Relaxed point defects in Th2SiO6 (C2/c)

Each is one defect in a periodic cell, named by the atoms that it adds and removes. Nearby atoms may have rearranged, and its site needn't be the most stable one. Unless it was free, the lattice is the bulk crystal's, which may come from another functional.

N in place of one O atom (NO59Si10Th20, charge -1), loosely relaxed in r2SCAN:
90
Lattice="-6.7784 6.5865 0.1403 4.351 6.5865 7.6594 2.4274 8.7819 -7.7996" pbc="T T T"
O 2.158 9.931 -7.086
Th -2.402 13.113 -7.094
O 0.491 12.383 -6.237
Si 1.815 8.894 -5.861
O -3.687 14.569 -5.333
O -1.798 12.971 -4.775
O 1.443 5.524 -4.64
O 1.449 9.914 -4.623
Th -0.744 15.32 -4.457
Th -0.737 10.918 -4.45
Th 3.15 11.038 -3.353
O 0.944 7.644 -3.201
Th -3.612 8.859 -3.18
O 0.952 12.037 -3.173
Th -3.65 13.217 -3.199
O 0.951 16.436 -3.184
O 4.189 13.365 -3.021
O -2.569 6.802 -2.867
O -2.601 11.163 -2.864
O -2.582 15.552 -2.864
O -0.73 5.165 -2.381
O -0.674 9.595 -2.366
O -0.675 13.974 -2.317
O -0.668 18.384 -2.321
Si 0.572 4.295 -1.986
Si 0.585 8.669 -1.965
Si 0.604 17.465 -1.95
Si 0.607 13.066 -1.939
O 1.82 5.257 -1.641
O 1.872 9.565 -1.569
O 1.883 13.99 -1.574
O -4.869 7.407 -1.402
O 3.786 11.159 -1.044
O 3.794 15.562 -1.048
O -3.006 4.591 -0.898
O -2.958 8.961 -0.892
O -2.996 13.344 -0.889
O 0.235 3.285 -0.736
O 0.208 7.639 -0.743
O 0.276 12.046 -0.698
Th 4.854 13.224 -0.724
O 0.247 16.429 -0.723
Th -1.966 6.668 -0.552
Th -1.944 15.405 -0.561
Th -1.964 11.041 -0.499
Th 1.951 10.898 0.548
Th 1.954 15.319 0.548
Th 1.93 6.473 0.555
O -0.284 5.521 0.727
Th -4.826 8.809 0.723
O -0.225 9.906 0.733
O -0.222 14.321 0.722
O -0.25 18.698 0.706
O 3.004 8.569 0.887
O 3.014 12.967 0.867
O 2.999 17.359 0.885
N -3.802 10.84 1.022
O -3.759 6.358 1.055
O 4.89 14.566 1.408
O -1.872 16.744 1.546
O -1.893 7.99 1.584
O -1.812 12.382 1.606
Si -0.606 17.667 1.936
Si -0.651 4.497 1.957
Si -0.6 8.883 1.962
Si -0.547 13.302 1.97
O 0.66 7.949 2.343
O 0.683 16.778 2.327
O 0.596 3.557 2.355
O 0.744 12.411 2.35
O 2.573 10.75 2.843
O 2.594 6.426 2.896
O 2.571 15.176 2.854
O -4.226 8.59 3.031
O -0.994 5.526 3.19
Th 3.633 8.701 3.186
O -0.932 9.921 3.192
Th 3.606 13.116 3.178
O -0.924 14.332 3.189
Th -3.126 10.952 3.291
Th 0.714 6.639 4.45
Th 0.746 11.029 4.463
O -1.411 12.059 4.628
O -1.466 16.427 4.606
O 1.788 8.962 4.787
O 3.709 7.396 5.336
Si -1.787 13.077 5.861
O -0.532 9.573 6.237
Th 2.423 8.835 7.09
O -2.158 12.042 7.085

N in place of one O atom (NO59Si10Th20, charge +1), loosely relaxed in r2SCAN:
90
Lattice="-6.7784 6.5865 0.1403 4.351 6.5865 7.6594 2.4274 8.7819 -7.7996" pbc="T T T"
O 2.164 9.922 -7.074
Th -2.405 13.119 -7.097
O 0.535 12.367 -6.205
Si 1.8 8.904 -5.834
O -3.697 14.578 -5.32
O -1.793 12.982 -4.783
O 1.467 5.499 -4.638
O 1.451 9.948 -4.604
Th -0.719 15.36 -4.491
Th -0.737 10.93 -4.44
Th 3.14 11.049 -3.318
O 0.958 7.67 -3.174
Th -3.614 8.818 -3.244
Th -3.645 13.238 -3.226
O 0.969 16.437 -3.18
O 4.225 13.379 -3.006
O -2.556 6.775 -2.889
O -2.599 11.156 -2.898
O 0.887 11.978 -2.922
O -2.611 15.588 -2.869
O -0.653 5.182 -2.351
O -0.663 14.101 -2.406
O -0.683 9.615 -2.303
O -0.673 18.351 -2.31
Si 0.625 4.266 -1.977
Si 0.617 13.25 -1.965
Si 0.593 8.695 -1.934
Si 0.608 17.441 -1.93
O 1.903 5.179 -1.589
O 1.934 14.087 -1.624
O -4.878 7.379 -1.454
O 1.865 9.605 -1.527
O 3.77 11.19 -1.033
O 3.829 15.581 -1.022
O -2.98 4.569 -0.886
O -3.031 8.985 -0.921
O -2.968 13.344 -0.907
O 0.26 3.251 -0.736
O 0.23 7.645 -0.721
Th 4.865 13.236 -0.711
O 0.259 16.406 -0.693
Th -1.95 6.635 -0.582
Th -2.051 11.008 -0.571
Th -1.937 15.409 -0.609
O 0.152 12.579 -0.453
N -0.127 13.832 0.402
Th 1.905 6.532 0.552
Th 2.02 10.876 0.609
Th 2.019 15.332 0.557
O -0.268 5.527 0.738
Th -4.864 8.704 0.687
O -0.236 9.981 0.658
O -0.233 18.707 0.709
O 3.013 8.577 0.868
O 2.982 12.968 0.899
O 3.011 17.387 0.899
O -3.782 6.398 1.021
O -3.838 10.77 0.991
O 4.873 14.579 1.437
O -1.882 8.022 1.503
O -1.874 16.747 1.5
O -1.903 12.212 1.623
Si -0.596 8.928 1.886
Si -0.585 13.095 1.92
Si -0.601 17.654 1.915
Si -0.613 4.495 1.968
O 0.68 8.007 2.264
O 0.668 16.723 2.284
O 0.659 3.578 2.355
O 0.675 12.204 2.393
O 2.564 6.393 2.841
O 2.643 10.733 2.855
O -0.883 14.337 2.933
O 2.596 15.192 2.88
O -4.202 8.606 3.008
O -0.976 5.493 3.225
Th 3.66 8.681 3.178
O -0.963 9.901 3.158
Th 3.643 13.11 3.212
Th -3.158 10.898 3.331
Th 0.747 6.672 4.445
Th 0.723 10.981 4.462
O -1.449 12.054 4.578
O -1.448 16.392 4.596
O 1.782 8.942 4.773
O 3.702 7.392 5.293
Si -1.807 13.059 5.828
O -0.538 9.573 6.246
Th 2.427 8.852 7.104
O -2.164 12.036 7.061

N in place of one O atom (NO59Si10Th20, charge +3), loosely relaxed in r2SCAN:
90
Lattice="-6.7784 6.5865 0.1403 4.351 6.5865 7.6594 2.4274 8.7819 -7.7996" pbc="T T T"
O 2.009 9.869 -7.058
Th -2.397 13.114 -7.114
O 0.547 12.361 -6.236
Si 1.771 8.866 -5.783
O -3.61 14.705 -5.328
O -1.767 13.022 -4.835
O 1.554 5.527 -4.552
O 1.43 9.906 -4.568
Th -0.717 10.95 -4.491
Th -0.662 15.333 -4.498
Th -3.612 8.848 -3.277
Th 3.145 11.026 -3.299
Th -3.541 13.338 -3.264
O 1.009 12.064 -3.228
O 0.951 16.426 -3.188
O 0.992 7.66 -3.131
O 4.221 13.333 -2.985
O -2.561 11.237 -2.917
O -2.493 15.607 -2.879
O -2.511 6.828 -2.807
O -0.756 13.817 -2.311
O -0.594 18.418 -2.292
O -0.494 5.273 -2.233
O -0.725 9.572 -2.246
Si 0.666 13.107 -2.015
Si 0.551 4.13 -1.863
Si 0.613 8.7 -1.914
Si 0.641 17.432 -1.925
O 1.857 14.117 -1.667
O 1.895 9.621 -1.559
O -4.864 7.431 -1.424
O -4.824 11.43 -1.12
O 3.812 11.186 -1.03
O 3.802 15.485 -0.965
O -2.952 4.568 -0.924
O -3.106 13.416 -0.927
O 0.107 3.112 -0.7
O 0.29 7.666 -0.674
O -3.388 9.59 -0.719
Th -1.687 11.301 -0.698
O 0.478 12.086 -0.737
Th 4.871 13.238 -0.65
O 0.228 16.407 -0.711
Th -1.858 6.54 -0.548
Th -1.945 15.459 -0.545
N -4.086 10.688 -0.091
Th 1.926 6.674 0.642
Th 2.004 10.94 0.618
Th 1.892 15.251 0.577
O -0.195 5.478 0.686
O -0.236 9.997 0.678
O -0.371 14.222 0.704
Th -5.061 8.5 0.775
O -0.187 18.702 0.766
O 3.027 8.624 0.938
O 2.966 13.015 0.889
O 2.948 17.331 0.932
O -3.758 6.391 1.013
O -1.859 8 1.442
O 4.926 14.439 1.539
O -1.992 12.276 1.56
O -1.938 16.86 1.587
Si -0.573 4.461 1.924
Si -0.609 8.934 1.874
Si -0.701 13.216 1.965
Si -0.603 17.68 1.986
O 0.724 3.542 2.267
O 0.681 8.032 2.279
O 0.594 12.323 2.342
O 0.599 16.65 2.342
O 2.529 6.318 2.855
O 2.573 15.172 2.887
O -4.111 8.644 2.973
O 2.602 10.836 2.972
O -0.913 5.523 3.137
O -0.995 9.905 3.15
Th 3.63 8.736 3.249
Th 3.686 13.123 3.246
O -1.003 14.269 3.193
Th -3.136 10.872 3.491
Th 0.712 11.008 4.433
Th 0.73 6.63 4.463
O -1.447 12.014 4.645
O -1.451 16.411 4.653
O 1.763 8.937 4.762
O 3.684 7.358 5.302
Si -1.794 13.082 5.851
O -0.471 9.506 6.266
Th 2.287 8.794 7.103
O -2.125 12.076 7.11

N in place of one O atom (NO59Si10Th20, atomic moments summing to 0.7 μB), loosely relaxed in r2SCAN:
90
Lattice="-6.7784 6.5865 0.1403 4.351 6.5865 7.6594 2.4274 8.7819 -7.7996" pbc="T T T"
O 2.181 9.918 -7.076
Th -2.417 13.113 -7.097
O 0.55 12.359 -6.22
Si 1.815 8.889 -5.846
O -3.693 14.555 -5.324
O -1.783 12.98 -4.784
O 1.456 5.515 -4.623
O 1.463 9.923 -4.615
Th -0.719 10.931 -4.451
Th -0.728 15.312 -4.462
Th 3.141 11.048 -3.339
O 0.959 7.656 -3.18
Th -3.615 8.838 -3.208
Th -3.636 13.226 -3.202
O 0.955 16.426 -3.179
O 0.951 12.034 -3.13
O 4.206 13.376 -3.004
O -2.559 6.787 -2.87
O -2.577 11.17 -2.874
O -2.592 15.566 -2.883
O -0.676 5.18 -2.339
O -0.668 9.607 -2.321
O -0.673 14.003 -2.339
O -0.683 18.366 -2.332
Si 0.611 4.28 -1.961
Si 0.601 17.46 -1.95
Si 0.602 8.683 -1.945
Si 0.604 13.101 -1.929
O 1.88 5.205 -1.582
O 1.882 9.589 -1.552
O 1.893 14.005 -1.571
O -4.875 7.373 -1.423
O 3.763 11.197 -1.036
O 3.806 15.574 -1.036
O -2.988 4.572 -0.879
O -2.997 8.982 -0.899
O -2.991 13.356 -0.884
O 0.263 3.255 -0.723
O 0.237 7.644 -0.724
O 0.231 12.124 -0.653
Th 4.84 13.238 -0.701
O 0.251 16.446 -0.711
Th -1.949 6.636 -0.563
Th -1.955 11.038 -0.552
Th -1.953 15.433 -0.579
Th 1.926 6.53 0.559
Th 1.94 10.917 0.581
Th 1.97 15.332 0.556
O -0.259 5.521 0.72
Th -4.839 8.718 0.697
O -0.251 9.914 0.712
N -0.238 14.239 0.689
O -0.257 18.704 0.719
O 2.986 8.583 0.89
O 2.987 12.974 0.907
O 2.999 17.398 0.886
O -3.787 6.382 1.035
O -3.814 10.781 1.01
O 4.881 14.577 1.423
O -1.873 16.739 1.546
O -1.899 7.982 1.551
O -1.889 12.259 1.632
Si -0.614 8.884 1.941
Si -0.608 17.663 1.941
Si -0.606 4.496 1.957
Si -0.607 13.182 1.982
O 0.676 3.593 2.344
O 0.659 7.964 2.319
O 0.673 16.754 2.321
O 0.662 12.263 2.39
O 2.568 6.393 2.866
O 2.605 10.758 2.869
O 2.584 15.189 2.88
O -4.208 8.586 3.008
O -0.97 5.521 3.188
Th 3.639 8.706 3.189
O -0.969 9.891 3.189
Th 3.624 13.115 3.202
O -0.941 14.289 3.152
Th -3.157 10.913 3.336
Th 0.721 6.648 4.459
Th 0.722 11.006 4.469
O -1.462 12.032 4.617
O -1.453 16.418 4.613
O 1.778 8.955 4.784
O 3.701 7.401 5.321
Si -1.811 13.062 5.848
O -0.547 9.593 6.224
Th 2.429 8.845 7.099
O -2.18 12.038 7.079

N in place of one O atom (NO59Si10Th20, charge +2, atomic moments summing to 0.7 μB), loosely relaxed in r2SCAN:
90
Lattice="-6.7784 6.5865 0.1403 4.351 6.5865 7.6594 2.4274 8.7819 -7.7996" pbc="T T T"
O 2.159 9.913 -7.082
Th -2.411 13.125 -7.096
O 0.532 12.372 -6.209
Si 1.791 8.898 -5.841
O -3.705 14.572 -5.332
O -1.795 12.978 -4.786
O 1.479 5.497 -4.643
O 1.443 9.943 -4.61
Th -0.705 15.371 -4.507
Th -0.738 10.929 -4.428
Th -3.614 8.809 -3.257
Th 3.129 11.054 -3.346
O 0.961 7.664 -3.175
Th -3.638 13.236 -3.235
O 0.98 16.432 -3.18
O 4.225 13.371 -2.998
O -2.549 6.769 -2.894
O -2.604 11.139 -2.906
O 0.885 11.969 -2.904
O -2.619 15.599 -2.885
O -0.671 14.113 -2.413
O -0.628 5.192 -2.345
O -0.676 9.615 -2.296
O -0.679 18.322 -2.301
Si 0.648 4.269 -1.978
Si 0.636 13.293 -2.035
Si 0.6 8.689 -1.933
Si 0.61 17.419 -1.919
O 1.933 5.174 -1.582
O 1.94 14.097 -1.617
O -4.881 7.374 -1.468
O 1.882 9.591 -1.529
O 3.782 11.156 -1.033
O 3.834 15.588 -1.01
O -2.979 4.567 -0.892
O -3.034 8.97 -0.932
O -2.934 13.364 -0.902
O 0.272 3.256 -0.737
O 0.239 7.645 -0.715
Th 4.876 13.22 -0.711
O 0.26 16.366 -0.688
Th -1.932 6.629 -0.586
Th -2.09 10.977 -0.588
Th -1.986 15.479 -0.648
O 0.152 12.623 -0.45
N -0.16 13.691 0.384
Th 1.911 6.537 0.555
Th 2.035 10.845 0.629
Th 2.075 15.363 0.56
Th -4.873 8.69 0.676
O -0.24 10.002 0.654
O -0.227 18.697 0.698
O -0.259 5.534 0.76
O 3.013 8.595 0.863
O 2.958 12.963 0.879
O 3.028 17.371 0.904
O -3.78 6.401 1.015
O -3.841 10.751 0.987
O 4.862 14.573 1.425
O -1.875 8.022 1.499
O -1.881 16.757 1.498
O -1.936 12.215 1.611
Si -0.594 8.939 1.88
Si -0.595 17.649 1.91
Si -0.613 4.49 1.977
Si -0.623 13.033 2.002
O 0.691 8.03 2.263
O 0.67 16.706 2.266
O 0.658 3.567 2.358
O 0.688 12.215 2.396
O 2.555 6.384 2.84
O 2.641 10.733 2.869
O -0.889 14.341 2.906
O 2.607 15.195 2.876
O -4.201 8.605 3.004
Th 3.659 8.688 3.186
O -0.968 9.91 3.153
Th 3.647 13.101 3.211
O -0.974 5.469 3.254
Th -3.18 10.872 3.334
Th 0.761 6.684 4.445
Th 0.714 10.969 4.483
O -1.453 12.066 4.545
O -1.439 16.392 4.593
O 1.782 8.946 4.775
O 3.695 7.392 5.285
Si -1.811 13.057 5.81
O -0.54 9.556 6.261
O -2.165 12.026 7.037
Th 2.45 8.867 7.101
